Relaxed point defects in TiSc2O5 (Cmcm)

Each is one defect in a periodic cell, named by the atoms that it adds and removes. Nearby atoms may have rearranged, and its site needn't be the most stable one. Unless it was free, the lattice is the bulk crystal's, which may come from another functional.

One O vacancy (O49Sc20Ti10, charge +2), loosely relaxed in r2SCAN:
79
Lattice="0 0 -10.063 0 10.2562 0 9.6787 5.1281 0" pbc="T T T"
Sc 9.677 13.716 -9.455
Sc 1.928 3.613 -9.415
Sc 5.799 3.676 -9.411
Sc 7.749 8.742 -9.416
Sc 3.878 8.804 -9.409
O -0.001 2.694 -9.232
O 3.855 3.068 -9.222
O 1.945 8.175 -9.21
O 5.823 8.198 -9.224
O 7.732 13.303 -9.211
O 1.875 5.583 -8.839
O 5.848 5.633 -8.845
O 7.807 10.712 -8.839
O 3.834 10.76 -8.846
O 3.87 7.533 -7.556
O 5.807 12.66 -7.557
O 1.926 2.501 -7.501
Ti 1.949 6.931 -7.547
Ti 5.777 6.964 -7.542
O 7.75 7.627 -7.502
Ti 3.908 12.089 -7.542
Ti 7.736 12.061 -7.548
O 9.678 12.678 -7.543
Ti 0.002 2.084 -7.363
O 9.677 5.636 -6.482
O 1.951 5.646 -6.221
O 5.812 5.643 -6.244
O 3.869 10.769 -6.244
O 7.727 10.776 -6.221
O 3.908 3.081 -5.876
O 1.919 8.21 -5.888
O 5.77 8.211 -5.875
O 7.758 13.34 -5.889
O -0.001 3.152 -5.846
Sc 2.023 3.718 -5.661
Sc 5.831 3.691 -5.682
Sc 3.846 8.819 -5.681
Sc 7.655 8.848 -5.659
Sc 9.677 13.94 -5.705
Sc 1.932 6.612 -4.364
Sc 5.785 6.585 -4.378
Sc 9.677 6.62 -4.375
Sc 3.89 11.713 -4.379
Sc 7.744 11.741 -4.365
O 1.941 2.076 -4.213
O 3.853 7.202 -4.173
O 7.734 7.205 -4.212
O 5.821 12.331 -4.172
O 9.677 12.388 -4.16
O 5.835 4.641 -3.816
O 1.986 4.66 -3.798
O 3.839 9.768 -3.815
O 7.691 9.79 -3.799
O 9.676 14.949 -3.792
O 0 2.686 -2.591
O 3.882 2.723 -2.529
Ti 2.002 3.309 -2.536
Ti 5.82 3.315 -2.517
O 1.904 7.855 -2.491
O 5.792 7.851 -2.528
Ti 3.846 8.442 -2.516
Ti 7.666 8.437 -2.537
O 7.771 12.983 -2.491
Ti 9.672 13.578 -2.52
O 1.894 4.593 -1.194
O 5.785 4.623 -1.204
O 7.779 9.721 -1.195
O 3.885 9.751 -1.204
O 9.678 14.896 -1.046
Sc 0 1.493 -0.919
O 1.943 2.034 -0.896
O 3.867 7.176 -0.854
O 7.734 7.163 -0.897
O 5.809 12.305 -0.855
O 9.677 12.293 -0.825
Sc 1.962 6.537 -0.657
Sc 5.796 6.569 -0.66
Sc 3.88 11.697 -0.66
Sc 7.716 11.665 -0.658

One O vacancy (O49Sc20Ti10, charge +1, atomic moments summing to 0.5 μB), loosely relaxed in r2SCAN:
79
Lattice="0 0 -10.063 0 10.2562 0 9.6787 5.1281 0" pbc="T T T"
Sc 1.941 3.644 -9.421
Sc 5.806 3.679 -9.408
Sc 3.871 8.806 -9.407
Sc 7.737 8.772 -9.419
Sc 9.677 13.863 -9.406
O 0 2.872 -9.243
O 3.867 3.074 -9.221
O 1.935 8.197 -9.206
O 5.811 8.202 -9.224
O 7.741 13.324 -9.206
O 1.903 5.605 -8.844
O 5.822 5.634 -8.848
O 7.784 10.733 -8.844
O 3.867 10.761 -8.849
O 3.87 7.547 -7.552
O 5.807 12.673 -7.551
Ti 0.011 1.972 -7.481
O 1.929 2.465 -7.535
Ti 1.945 6.949 -7.544
Ti 5.797 6.965 -7.545
O 7.742 7.599 -7.534
Ti 3.903 12.09 -7.545
Ti 7.752 12.076 -7.544
O 9.678 12.68 -7.547
O 0.009 0.49 -6.359
O 1.936 5.634 -6.234
O 5.807 5.638 -6.245
O 3.878 10.765 -6.245
O 7.744 10.763 -6.233
O 3.888 3.079 -5.879
O 1.927 8.2 -5.883
O 5.787 8.207 -5.876
O 9.676 8.215 -5.879
O 7.749 13.33 -5.883
Sc 1.978 3.693 -5.674
Sc 5.82 3.684 -5.684
Sc 3.856 8.812 -5.684
Sc 7.697 8.822 -5.674
Sc 9.677 13.943 -5.692
Sc 1.928 6.595 -4.371
Sc 5.793 6.584 -4.377
Sc 9.677 6.586 -4.396
Sc 3.882 11.712 -4.378
Sc 7.747 11.724 -4.37
O 1.937 2.066 -4.202
O 3.858 7.195 -4.176
O 7.737 7.194 -4.2
O 5.816 12.323 -4.178
O 9.677 12.347 -4.168
O 1.963 4.639 -3.811
O 5.822 4.634 -3.816
O 3.845 9.764 -3.816
O 7.71 9.768 -3.81
O 9.67 14.916 -3.807
O 0.001 2.671 -2.55
O 3.877 2.709 -2.524
Ti 1.969 3.294 -2.528
Ti 5.815 3.304 -2.517
O 1.918 7.84 -2.497
O 5.797 7.841 -2.523
Ti 3.847 8.434 -2.516
Ti 7.697 8.422 -2.529
O 7.755 12.967 -2.497
Ti 9.672 13.568 -2.502
O 1.898 4.614 -1.209
O 5.791 4.625 -1.209
O 7.773 9.742 -1.209
O 3.874 9.754 -1.208
O -0.001 9.772 -1.129
O 1.946 2.047 -0.874
O 7.728 7.175 -0.874
Sc 9.676 6.611 -0.802
O 3.863 7.182 -0.847
O 5.812 12.309 -0.847
O 9.677 12.342 -0.809
Sc 5.794 6.575 -0.658
Sc 3.881 11.704 -0.658
Sc 1.944 6.562 -0.65
Sc 7.732 11.689 -0.65

One Sc vacancy (O50Sc19Ti10, charge -3), loosely relaxed in r2SCAN:
79
Lattice="0 0 -10.063 0 10.2562 0 9.6787 5.1281 0" pbc="T T T"
Sc 1.927 3.667 -9.443
Sc 5.816 3.667 -9.399
Sc 3.862 8.796 -9.399
Sc 7.749 8.793 -9.441
Sc 9.678 13.949 -9.398
O 0 3.087 -9.288
O 3.879 3.063 -9.221
O 1.932 8.204 -9.191
O 5.799 8.189 -9.219
O 7.747 13.333 -9.19
O 0.004 0.53 -8.951
O 1.923 5.617 -8.83
O 5.775 5.619 -8.843
O 3.905 10.75 -8.843
O 7.757 10.744 -8.83
O 1.978 2.382 -7.572
O 7.701 7.508 -7.573
Ti 0.005 1.821 -7.516
Ti 1.924 6.948 -7.522
Ti 5.832 6.967 -7.537
O -0.001 7.523 -7.521
O 3.864 7.575 -7.536
Ti 3.853 12.099 -7.538
Ti 7.761 12.075 -7.522
O 5.812 12.702 -7.536
O 0.002 0.477 -6.399
O 0 3.315 -6.218
O 2.015 5.624 -6.232
O 5.81 5.628 -6.233
O 3.871 10.758 -6.234
O 7.669 10.751 -6.232
O 3.861 3.081 -5.884
O 1.927 8.22 -5.869
O 5.818 8.207 -5.885
O 7.752 13.347 -5.87
Sc 5.803 3.673 -5.679
Sc 3.876 8.804 -5.68
Sc 1.868 3.62 -5.628
Sc 7.809 8.747 -5.628
Sc 9.678 14.045 -5.628
Sc 1.933 6.583 -4.38
Sc 5.849 6.597 -4.357
Sc 3.831 11.726 -4.357
Sc 7.747 11.71 -4.379
O 0 7.125 -4.196
O 3.881 7.186 -4.204
O 5.798 12.312 -4.206
O 1.959 2.143 -4.128
O 7.721 7.268 -4.129
O 5.799 4.627 -3.808
O 1.861 4.662 -3.805
O 0.001 9.69 -3.79
O 3.876 9.755 -3.808
O 7.806 9.787 -3.803
Ti 1.849 3.248 -2.569
Ti 7.819 8.375 -2.568
Ti 9.677 13.571 -2.566
O 3.943 2.662 -2.492
Ti 5.801 3.272 -2.511
O 1.952 7.795 -2.514
O 5.744 7.793 -2.492
Ti 3.874 8.402 -2.511
O 7.73 12.919 -2.515
O 0 2.929 -2.344
O 2.061 4.624 -1.2
O 5.817 4.62 -1.206
O 3.859 9.75 -1.206
O 7.617 9.751 -1.199
O 9.674 14.842 -1.197
O 1.951 2.025 -0.88
O 7.725 7.152 -0.875
O 0 7.131 -0.795
O 3.857 7.185 -0.813
O 5.822 12.312 -0.811
Sc 0 1.433 -0.713
Sc 1.924 6.548 -0.653
Sc 5.795 6.576 -0.657
Sc 3.883 11.708 -0.657
Sc 7.756 11.676 -0.652

One Sc vacancy (O50Sc19Ti10, charge -2, atomic moments summing to 0.9 μB), loosely relaxed in r2SCAN:
79
Lattice="0 0 -10.063 0 10.2562 0 9.6787 5.1281 0" pbc="T T T"
Sc 1.972 3.682 -9.459
Sc 7.707 8.809 -9.458
Sc 5.828 3.671 -9.403
Sc 0 8.773 -9.399
Sc 3.85 8.798 -9.403
O 0.001 3.075 -9.264
O 3.894 3.069 -9.225
O 1.931 8.193 -9.186
O 5.785 8.197 -9.224
O 7.749 13.321 -9.186
O 0.001 0.49 -8.818
O 1.919 5.615 -8.838
O 5.791 5.627 -8.84
O 7.762 10.743 -8.838
O 3.89 10.755 -8.84
Ti 0.005 2.023 -7.582
O 1.972 2.448 -7.578
O 7.708 7.575 -7.578
Ti 1.933 6.935 -7.523
Ti 5.819 6.97 -7.538
O 0.001 7.508 -7.525
O 3.871 7.56 -7.534
Ti 3.869 12.099 -7.539
Ti 7.756 12.062 -7.523
O 5.808 12.688 -7.534
O 0.002 0.407 -6.629
O 1.993 5.611 -6.228
O 5.832 5.633 -6.237
O 7.69 10.74 -6.228
O 3.849 10.762 -6.238
O 0 3.208 -6.116
O 3.869 3.078 -5.878
O 1.93 8.207 -5.875
O 5.81 8.206 -5.878
O 7.751 13.336 -5.875
Sc 5.809 3.675 -5.676
Sc 3.871 8.805 -5.677
Sc 1.903 3.623 -5.607
Sc 0.001 8.84 -5.63
Sc 7.775 8.751 -5.606
Sc 1.933 6.579 -4.371
Sc 5.837 6.59 -4.351
Sc 3.843 11.717 -4.351
Sc 7.746 11.707 -4.371
O -0.001 7.145 -4.199
O 3.874 7.183 -4.199
O 5.803 12.311 -4.201
O 1.969 2.136 -4.124
O 7.712 7.262 -4.124
O 5.787 4.624 -3.811
O 1.852 4.655 -3.794
O 3.887 9.751 -3.81
O 7.819 9.782 -3.793
O 9.677 14.84 -3.839
Ti 1.856 3.235 -2.565
Ti 7.815 8.362 -2.565
Ti 9.673 13.608 -2.576
O 3.933 2.664 -2.487
Ti 5.796 3.278 -2.511
O 1.937 7.815 -2.519
O 5.748 7.794 -2.487
Ti 3.876 8.406 -2.51
O 7.738 12.94 -2.519
O -0.001 2.88 -2.312
O 2.055 4.627 -1.207
O 5.816 4.621 -1.205
O 3.859 9.75 -1.205
O 7.623 9.754 -1.207
O 9.676 14.871 -1.174
O 1.949 2.025 -0.854
O 7.727 7.153 -0.851
O -0.001 7.155 -0.804
O 3.853 7.185 -0.817
O 5.825 12.313 -0.817
Sc 0 1.445 -0.71
Sc 1.924 6.554 -0.666
Sc 5.788 6.574 -0.66
Sc 3.889 11.704 -0.659
Sc 7.754 11.682 -0.665

One Ti vacancy (O50Sc20Ti9, charge -4), loosely relaxed in r2SCAN:
79
Lattice="0 0 -10.063 0 10.2562 0 9.6787 5.1281 0" pbc="T T T"
O 0 3.253 -9.489
Sc 1.905 3.64 -9.371
Sc 5.831 3.699 -9.413
Sc 3.848 8.829 -9.413
Sc 7.773 8.768 -9.372
Sc 0.001 8.861 -9.387
O 3.929 3.07 -9.304
O 5.75 8.197 -9.3
O 1.936 8.173 -9.228
O 7.744 13.303 -9.227
O 0.015 0.42 -8.928
O 5.802 5.641 -8.85
O 3.881 10.77 -8.851
O 1.974 5.623 -8.837
O 7.707 10.752 -8.838
O 2.163 2.631 -7.546
Ti 1.939 6.971 -7.546
Ti 5.83 7.035 -7.546
O 0.001 7.507 -7.547
O 3.857 7.624 -7.546
O 7.521 7.758 -7.547
Ti 7.749 12.099 -7.546
Ti 3.856 12.165 -7.546
O 5.823 12.754 -7.547
O 1.973 5.624 -6.254
O 7.706 10.751 -6.256
O 9.668 5.548 -6.164
O 5.799 5.64 -6.242
O 3.879 10.771 -6.242
O 1.936 8.176 -5.866
O 7.744 13.302 -5.865
O 3.928 3.07 -5.789
O 5.75 8.197 -5.792
Sc 1.904 3.641 -5.721
Sc 5.83 3.699 -5.68
Sc 3.848 8.829 -5.68
Sc 7.774 8.768 -5.721
Sc 0 8.86 -5.706
O 0 3.253 -5.604
Sc 9.678 6.556 -4.548
Sc 1.927 6.546 -4.385
Sc 5.799 6.59 -4.38
Sc 3.878 11.72 -4.38
Sc 7.751 11.674 -4.386
O 1.949 2.022 -4.154
O -0.001 7.095 -4.164
O 3.85 7.17 -4.167
O 7.727 7.151 -4.154
O 5.827 12.296 -4.166
O 2.024 4.613 -3.812
O 5.824 4.623 -3.808
O 0.009 9.709 -3.784
O 7.652 9.741 -3.813
O 3.854 9.753 -3.808
O 3.911 2.675 -2.515
Ti 1.889 3.274 -2.516
Ti 5.812 3.264 -2.515
O 1.94 7.798 -2.514
O 5.769 7.803 -2.515
O 9.677 7.928 -2.515
Ti 3.861 8.394 -2.515
Ti 7.781 8.404 -2.514
O 7.738 12.923 -2.516
Ti 9.673 13.532 -2.515
O 2.023 4.612 -1.217
O 5.821 4.623 -1.222
O 7.652 9.742 -1.217
O 3.852 9.752 -1.221
O 9.667 14.836 -1.247
O 1.948 2.022 -0.877
O 0.001 7.095 -0.866
O 3.851 7.169 -0.863
O 7.727 7.151 -0.874
O 5.828 12.296 -0.864
Sc 1.928 6.545 -0.646
Sc 5.8 6.589 -0.649
Sc 3.878 11.72 -0.65
Sc 7.752 11.675 -0.645
Sc -0.001 1.427 -0.481

One Ti vacancy (O50Sc20Ti9, charge -3, atomic moments summing to 0.9 μB), loosely relaxed in r2SCAN:
79
Lattice="0 0 -10.063 0 10.2562 0 9.6787 5.1281 0" pbc="T T T"
O 0 3.216 -9.469
Sc 1.912 3.642 -9.371
Sc 5.826 3.701 -9.415
Sc 0 8.781 -9.378
Sc 3.853 8.83 -9.415
Sc 7.766 8.77 -9.371
O 3.927 3.069 -9.306
O 5.752 8.196 -9.303
O 1.937 8.171 -9.225
O 7.743 13.299 -9.225
O 5.807 5.641 -8.852
O 3.873 10.771 -8.852
O 0.005 0.403 -8.847
O 1.974 5.623 -8.845
O 7.707 10.751 -8.845
O 2.162 2.627 -7.547
Ti 1.964 6.958 -7.546
Ti 5.829 7.028 -7.546
O 0 7.506 -7.546
O 3.857 7.617 -7.546
O 7.521 7.753 -7.547
Ti 7.72 12.086 -7.546
Ti 3.854 12.156 -7.546
O 5.821 12.746 -7.546
O 0.002 0.402 -6.246
O 1.974 5.623 -6.247
O 5.806 5.641 -6.24
O 3.873 10.771 -6.241
O 7.705 10.752 -6.248
O 1.937 8.171 -5.867
O 7.743 13.299 -5.867
O 3.927 3.07 -5.787
O 5.751 8.197 -5.789
Sc 1.912 3.641 -5.722
Sc 5.826 3.701 -5.678
Sc 0 8.783 -5.714
Sc 3.853 8.831 -5.678
Sc 7.766 8.77 -5.722
O 0 3.218 -5.625
Sc 0 1.476 -4.534
Sc 1.931 6.549 -4.371
Sc 5.797 6.588 -4.378
Sc 3.882 11.718 -4.379
Sc 7.748 11.678 -4.372
O 1.948 2.019 -4.164
O 0 7.141 -4.169
O 7.729 7.148 -4.165
O 3.848 7.169 -4.16
O 5.83 12.295 -4.16
O 1.993 4.613 -3.807
O 5.819 4.623 -3.809
O -0.001 9.746 -3.827
O 7.684 9.742 -3.808
O 3.856 9.753 -3.809
O 3.899 2.685 -2.515
Ti 1.897 3.271 -2.516
Ti 5.805 3.273 -2.515
O 1.925 7.823 -2.514
O 5.781 7.814 -2.515
O 9.678 7.87 -2.515
Ti 3.866 8.403 -2.515
Ti 7.771 8.401 -2.515
O 7.756 12.949 -2.515
Ti 9.675 13.577 -2.515
O 1.992 4.612 -1.223
O 5.817 4.623 -1.221
O 7.684 9.742 -1.222
O 3.857 9.753 -1.221
O 9.676 14.874 -1.199
O 1.948 2.019 -0.866
O 0 7.141 -0.858
O 7.729 7.149 -0.865
O 3.849 7.169 -0.87
O 5.83 12.296 -0.87
Sc 1.931 6.549 -0.658
Sc 5.797 6.588 -0.652
Sc 3.882 11.718 -0.652
Sc 7.748 11.678 -0.657
Sc -0.001 1.477 -0.5

One interstitial O atom (O51Sc20Ti10, charge -2), relaxed in r2SCAN:
81
Lattice="0 0 -10.063 0 10.2562 0 9.6787 5.1281 0" pbc="T T T"
Sc 3.871 8.875 -9.451
Sc 1.924 3.707 -9.42
Sc 5.822 3.707 -9.421
Sc 0.026 8.771 -9.385
Sc 7.72 8.771 -9.385
O 0.009 3.051 -9.287
O 3.873 3.101 -9.272
O 7.737 13.307 -9.287
O 1.968 8.136 -9.246
O 5.776 8.137 -9.247
O 0.037 0.487 -8.866
O 1.597 5.628 -8.938
O 6.146 5.628 -8.937
O 7.711 10.745 -8.865
O 3.875 10.822 -8.873
O 3.871 5.713 -7.73
O 1.952 2.501 -7.565
Ti 2.309 6.748 -7.598
Ti 5.433 6.748 -7.598
Ti 9.647 6.985 -7.566
O 7.874 7.642 -7.567
O 3.872 8.044 -7.557
Ti 7.778 12.116 -7.565
Ti 3.874 12.157 -7.564
O 5.792 12.755 -7.566
O 9.55 12.773 -7.566
O 0.025 0.49 -6.266
O 7.722 10.747 -6.266
O 3.873 10.824 -6.256
O 1.729 5.619 -6.212
O 6.014 5.618 -6.211
O 3.873 3.11 -5.86
O 1.963 8.143 -5.884
O 5.781 8.146 -5.883
O 0.008 3.055 -5.846
Sc 7.715 8.772 -5.75
O 7.737 13.311 -5.845
Sc 1.923 3.69 -5.699
Sc 5.821 3.69 -5.698
Sc 0.029 8.772 -5.75
Sc 3.871 8.873 -5.677
Sc 0.005 1.442 -4.409
Sc 1.919 6.596 -4.4
Sc 5.827 6.597 -4.4
Sc 3.873 11.739 -4.386
Sc 7.741 11.699 -4.409
O 1.936 2.052 -4.19
O 3.872 7.189 -4.179
O 7.755 7.175 -4.18
O 5.809 12.308 -4.19
O 9.668 12.302 -4.179
O 1.966 4.632 -3.822
O 5.777 4.633 -3.823
O 0.002 9.747 -3.846
O 7.741 9.747 -3.846
O 3.87 9.793 -3.808
O 0.016 2.717 -2.536
O 3.873 2.7 -2.536
Ti 1.934 3.299 -2.531
Ti 5.804 3.298 -2.532
O 1.928 7.852 -2.536
O 5.818 7.853 -2.535
Ti 3.866 8.42 -2.531
Ti 7.755 8.433 -2.535
O 7.731 12.974 -2.536
Ti 9.662 13.56 -2.534
O 3.869 9.792 -1.255
O 1.999 4.633 -1.242
O 5.743 4.632 -1.242
O 0.005 9.747 -1.223
O 7.738 9.748 -1.223
O 1.936 2.057 -0.873
O 3.873 7.188 -0.891
O 7.76 7.178 -0.898
O 5.81 12.313 -0.875
O 9.664 12.305 -0.897
Sc 0.009 1.443 -0.659
Sc 1.911 6.592 -0.68
Sc 5.836 6.592 -0.681
Sc 3.874 11.745 -0.677
Sc 7.737 11.698 -0.658

One interstitial O atom (O51Sc20Ti10, charge -1, atomic moments summing to 0.8 μB), loosely relaxed in r2SCAN:
81
Lattice="0 0 -10.063 0 10.2562 0 9.6787 5.1281 0" pbc="T T T"
Sc 3.872 8.879 -9.464
Sc 1.924 3.683 -9.43
Sc 5.82 3.681 -9.432
Sc 0.018 8.779 -9.393
Sc 7.726 8.779 -9.393
O 0.003 3.058 -9.268
O 3.873 3.096 -9.272
O 7.742 13.314 -9.267
O 1.964 8.16 -9.234
O 5.781 8.16 -9.233
O 0.018 0.491 -8.869
O 1.749 5.634 -8.922
O 5.991 5.632 -8.921
O 7.728 10.747 -8.869
O 3.874 10.812 -8.878
O 1.948 2.488 -7.568
O 3.87 5.624 -7.597
Ti 2.199 6.848 -7.572
Ti 5.544 6.847 -7.571
Ti 9.635 6.972 -7.567
O 7.819 7.6 -7.569
O 3.872 7.943 -7.569
Ti 3.873 12.144 -7.567
Ti 7.792 12.102 -7.567
O 5.795 12.74 -7.568
O 9.606 12.729 -7.569
O 0.016 0.489 -6.268
O 7.73 10.746 -6.268
O 3.873 10.81 -6.259
O 1.783 5.629 -6.219
O 5.961 5.628 -6.218
O 0.004 3.059 -5.868
O 3.873 3.096 -5.863
O 1.963 8.157 -5.904
O 5.782 8.158 -5.906
O 7.742 13.315 -5.868
Sc 1.925 3.677 -5.702
Sc 5.82 3.676 -5.701
Sc 0.019 8.778 -5.744
Sc 7.727 8.777 -5.745
Sc 3.871 8.876 -5.675
Sc 0.002 1.445 -4.409
Sc 1.923 6.594 -4.38
Sc 5.824 6.595 -4.381
Sc 3.873 11.741 -4.387
Sc 7.745 11.7 -4.41
O 1.933 2.057 -4.195
O 3.872 7.198 -4.189
O 7.75 7.18 -4.194
O 5.813 12.314 -4.195
O 9.674 12.307 -4.193
O 1.959 4.635 -3.83
O 5.784 4.636 -3.83
O 0.005 9.748 -3.848
O 7.738 9.749 -3.849
O 3.87 9.789 -3.818
O 0.007 2.714 -2.537
O 3.873 2.709 -2.538
Ti 1.93 3.303 -2.535
Ti 5.806 3.302 -2.536
O 1.933 7.846 -2.537
O 5.813 7.847 -2.538
Ti 3.867 8.424 -2.535
Ti 7.76 8.438 -2.536
O 7.74 12.971 -2.537
Ti 9.656 13.566 -2.536
O 3.869 9.793 -1.258
O 1.971 4.637 -1.242
O 5.772 4.636 -1.243
O 0.004 9.75 -1.226
O 7.738 9.75 -1.227
O 1.932 2.059 -0.877
O 3.872 7.199 -0.883
O 7.751 7.181 -0.881
O 5.813 12.316 -0.877
O 9.672 12.309 -0.882
Sc 0.002 1.446 -0.664
Sc 1.92 6.596 -0.694
Sc 5.826 6.596 -0.693
Sc 3.873 11.745 -0.684
Sc 7.744 11.702 -0.664

One interstitial Sc atom (O50Sc21Ti10, charge +3), loosely relaxed in r2SCAN:
81
Lattice="0 0 -10.063 0 10.2562 0 9.6787 5.1281 0" pbc="T T T"
Sc 3.934 8.771 -9.473
Sc 9.623 13.901 -9.469
Sc 1.936 3.69 -9.421
Sc 5.832 3.674 -9.444
Sc 7.72 8.805 -9.445
O 3.877 3.068 -9.184
O 5.821 8.185 -9.22
O 9.674 8.198 -9.184
O 7.734 13.313 -9.222
O 5.81 5.611 -8.871
O 1.938 5.709 -8.911
O 1.941 8.523 -8.948
O 7.746 10.742 -8.869
O 0.241 0.484 -8.801
O 3.63 10.738 -8.799
O 1.937 2.365 -7.554
Ti 1.941 6.948 -7.555
Ti 5.758 6.91 -7.555
Ti 9.569 7.109 -7.557
O 3.892 7.507 -7.556
O 7.735 7.513 -7.555
Sc 1.933 10.229 -7.555
Ti 7.801 12.043 -7.554
Ti 3.987 12.237 -7.555
O 5.818 12.645 -7.555
O 9.661 12.638 -7.555
O 0.244 0.482 -6.308
O 3.626 10.736 -6.31
O 5.809 5.611 -6.24
O 1.937 5.705 -6.202
O 1.94 8.519 -6.153
O 7.746 10.74 -6.241
O 3.878 3.066 -5.924
O 5.823 8.183 -5.89
O 9.675 8.194 -5.924
O 7.732 13.313 -5.888
Sc 1.937 3.688 -5.687
Sc 5.832 3.674 -5.666
Sc 7.721 8.805 -5.665
Sc 3.935 8.769 -5.638
Sc 9.621 13.899 -5.641
Sc 0.011 1.437 -4.378
Sc 5.814 6.555 -4.373
Sc 3.865 11.694 -4.38
Sc 7.739 11.683 -4.373
Sc 1.938 6.519 -4.29
O 1.937 2.08 -4.217
O 0.025 7.198 -4.22
O 3.849 7.197 -4.22
O 7.753 7.166 -4.202
O 5.799 12.294 -4.201
O 1.937 4.604 -3.814
O 5.789 4.605 -3.816
O 7.762 9.733 -3.815
O 3.927 9.757 -3.826
O 9.625 14.885 -3.826
O 0.016 2.639 -2.523
O 3.857 2.641 -2.523
Ti 1.93 3.234 -2.524
Ti 5.802 3.265 -2.523
O 1.939 7.832 -2.525
O 5.798 7.795 -2.523
Ti 3.894 8.426 -2.523
Ti 7.743 8.392 -2.523
O 7.756 12.924 -2.524
Ti 9.652 13.554 -2.523
O 1.936 4.603 -1.232
O 5.788 4.607 -1.231
O 7.76 9.735 -1.233
O 3.925 9.759 -1.222
O 9.627 14.887 -1.221
O 1.937 2.081 -0.828
Sc 1.937 6.517 -0.764
O 0.026 7.199 -0.826
O 3.848 7.197 -0.826
O 7.754 7.167 -0.844
O 5.798 12.295 -0.845
Sc 0.011 1.439 -0.667
Sc 5.814 6.557 -0.674
Sc 3.865 11.695 -0.667
Sc 7.738 11.685 -0.674

One interstitial Sc atom (O50Sc21Ti10, charge +2, atomic moments summing to 0.9 μB), loosely relaxed in r2SCAN:
81
Lattice="0 0 -10.063 0 10.2562 0 9.6787 5.1281 0" pbc="T T T"
Sc 3.928 8.778 -9.46
Sc 9.628 13.906 -9.461
Sc 1.936 3.698 -9.444
Sc 5.836 3.672 -9.436
Sc 7.718 8.801 -9.435
O 0.001 3.08 -9.21
O 3.874 3.086 -9.207
O 5.816 8.177 -9.24
O 7.74 13.307 -9.237
O 1.938 8.508 -8.963
O 5.825 5.61 -8.871
O 1.938 5.705 -8.909
O 7.732 10.739 -8.87
O 0.216 0.473 -8.827
O 3.658 10.729 -8.829
O 1.934 2.311 -7.555
Ti 5.775 6.921 -7.554
Ti 1.932 6.963 -7.555
Ti 9.602 7.136 -7.555
O 3.897 7.52 -7.556
O 7.703 7.572 -7.555
Sc 1.941 10.308 -7.552
Ti 7.774 12.049 -7.555
Ti 3.947 12.269 -7.555
O 9.662 12.636 -7.555
O 5.852 12.685 -7.555
O 0.216 0.47 -6.281
O 3.658 10.726 -6.279
O 5.821 5.609 -6.239
O 1.937 5.704 -6.202
O 7.731 10.738 -6.24
O 1.938 8.504 -6.143
O 0.001 3.079 -5.9
O 3.874 3.084 -5.903
O 5.817 8.176 -5.869
O 7.74 13.307 -5.873
Sc 1.937 3.697 -5.665
Sc 5.836 3.67 -5.675
Sc 3.929 8.775 -5.65
Sc 7.719 8.799 -5.676
Sc 9.628 13.904 -5.649
Sc 0.004 1.43 -4.383
Sc 5.811 6.552 -4.375
Sc 3.872 11.686 -4.385
Sc 7.742 11.679 -4.376
Sc 1.938 6.523 -4.294
O 1.938 2.071 -4.209
O 0.025 7.187 -4.215
O 3.848 7.187 -4.212
O 7.751 7.158 -4.198
O 5.802 12.287 -4.199
O 1.936 4.606 -3.808
O 5.792 4.602 -3.814
O 7.762 9.729 -3.813
O 3.918 9.752 -3.818
O 9.634 14.879 -3.819
O 0.016 2.641 -2.523
O 3.859 2.645 -2.524
Ti 1.932 3.22 -2.523
Ti 5.801 3.262 -2.523
O 1.936 7.827 -2.524
O 5.801 7.796 -2.523
Ti 3.894 8.417 -2.522
Ti 7.746 8.388 -2.523
O 7.753 12.921 -2.524
Ti 9.653 13.544 -2.523
O 1.935 4.606 -1.239
O 5.79 4.603 -1.234
O 7.76 9.731 -1.235
O 3.916 9.754 -1.228
O 9.633 14.881 -1.228
O 1.938 2.072 -0.838
Sc 1.938 6.523 -0.755
O 0.025 7.188 -0.831
O 3.847 7.188 -0.832
O 7.75 7.159 -0.848
O 5.802 12.288 -0.848
Sc 0.004 1.432 -0.663
Sc 5.81 6.554 -0.671
Sc 3.872 11.688 -0.662
Sc 7.742 11.68 -0.671
